Relaxed point defects in W (Im-3m)

Each is one defect in a periodic cell, named by the atoms that it adds and removes. Nearby atoms may have rearranged, and its site needn't be the most stable one. Unless it was free, the lattice is the bulk crystal's, which may come from another functional.

Sb in place of one W atom (SbW53), relaxed in r2SCAN:
54
Lattice="0 0 -9.5066 0 9.5066 0 9.5066 0 0" pbc="T T T"
W 1.618 1.618 -7.889
W 4.753 1.59 -7.917
W 7.889 1.618 -7.889
W 1.59 4.753 -7.917
W 4.753 4.753 -7.926
W 7.917 4.753 -7.917
W 1.618 7.889 -7.889
W 4.753 7.917 -7.917
W 7.889 7.889 -7.889
W 0 0 -6.328
W 3.174 0 -6.333
W 6.333 0 -6.333
W 0 3.174 -6.333
W 3.171 3.171 -6.335
W 6.335 3.171 -6.335
W 0 6.333 -6.333
W 3.171 6.335 -6.335
W 6.335 6.335 -6.335
W 1.59 1.59 -4.753
W 4.753 1.581 -4.753
W 7.917 1.59 -4.753
W 1.581 4.753 -4.753
W 4.753 4.753 -4.753
W 7.926 4.753 -4.753
W 1.59 7.917 -4.753
W 4.753 7.926 -4.753
W 7.917 7.917 -4.753
W 0 0 -3.179
W 3.174 0 -3.174
W 6.333 0 -3.174
W 0 3.174 -3.174
W 3.171 3.171 -3.171
W 6.335 3.171 -3.171
W 0 6.333 -3.174
W 3.171 6.335 -3.171
W 6.335 6.335 -3.171
W 1.618 1.618 -1.618
W 4.753 1.59 -1.59
W 7.889 1.618 -1.618
W 1.59 4.753 -1.59
W 4.753 4.753 -1.581
W 7.917 4.753 -1.59
W 1.618 7.889 -1.618
W 4.753 7.917 -1.59
W 7.889 7.889 -1.618
Sb 0 0 0
W 3.179 0 0
W 6.328 0 0
W 0 3.179 0
W 3.174 3.174 0
W 6.333 3.174 0
W 0 6.328 0
W 3.174 6.333 0
W 6.333 6.333 0
